Relaxed crystal structures

BiNbO4 (P-1), relaxed in r2SCAN:
{"group": "P-1", "cell": {"a": 5.543, "b": 7.651, "c": 7.973, "alpha": 77.79, "beta": 89.74, "gamma": 92.86}, "sites": [["Bi", "2i", 0.2169, 0.1667, 0.1264], ["Bi", "2i", 0.2651, 0.1219, 0.6282], ["Nb", "2i", 0.255, 0.6747, 0.1779], ["Nb", "2i", 0.2768, 0.6554, 0.6783], ["O", "2i", 0.0386, 0.8442, 0.6472], ["O", "2i", 0.0626, 0.4534, 0.7177], ["O", "2i", 0.0586, 0.894, 0.1765], ["O", "2i", 0.2011, 0.6704, 0.9515], ["O", "2i", 0.3434, 0.6808, 0.4472], ["O", "2i", 0.4209, 0.448, 0.2286], ["O", "2i", 0.4599, 0.1701, 0.8612], ["O", "2i", 0.4943, 0.104, 0.3219]]}

Nb2O5 (Cmmm), relaxed in r2SCAN:
{"group": "Cmmm", "cell": {"a": 13.092, "b": 3.829, "c": 3.858}, "sites": [["Nb", "4g", 0.1452, 0, 0], ["O", "2a", 0, 0, 0], ["O", "4h", 0.1498, 0, 0.5], ["O", "4g", 0.3154, 0, 0]]}

PbBi2Nb2O9 (I4/mmm), relaxed in r2SCAN:
{"group": "I4/mmm", "cell": {"a": 3.917, "c": 24.678}, "sites": [["Pb", "2a", 0, 0, 0], ["Bi", "4e", 0, 0, 0.2007], ["Nb", "4e", 0, 0, 0.4119], ["O", "2b", 0, 0, 0.5], ["O", "4d", 0, 0.5, 0.25], ["O", "4e", 0, 0, 0.3363], ["O", "8g", 0, 0.5, 0.0803]]}

SrBi2Nb2O9 (I4/mmm), relaxed in r2SCAN:
{"group": "I4/mmm", "cell": {"a": 3.909, "c": 24.592}, "sites": [["Sr", "2a", 0, 0, 0], ["Bi", "4e", 0, 0, 0.2004], ["Nb", "4e", 0, 0, 0.4134], ["O", "2b", 0, 0, 0.5], ["O", "4d", 0, 0.5, 0.25], ["O", "4e", 0, 0, 0.3372], ["O", "8g", 0, 0.5, 0.0778]]}

RbCa2Nb3O10 (P4/mmm), relaxed in r2SCAN:
{"group": "P4/mmm", "cell": {"a": 3.907, "c": 15.058}, "sites": [["Rb", "1a", 0, 0, 0], ["Ca", "2g", 0, 0, 0.3506], ["Nb", "1d", 0.5, 0.5, 0.5], ["Nb", "2h", 0.5, 0.5, 0.2179], ["O", "2e", 0, 0.5, 0.5], ["O", "2h", 0.5, 0.5, 0.1005], ["O", "2h", 0.5, 0.5, 0.3708], ["O", "4i", 0, 0.5, 0.2464]]}
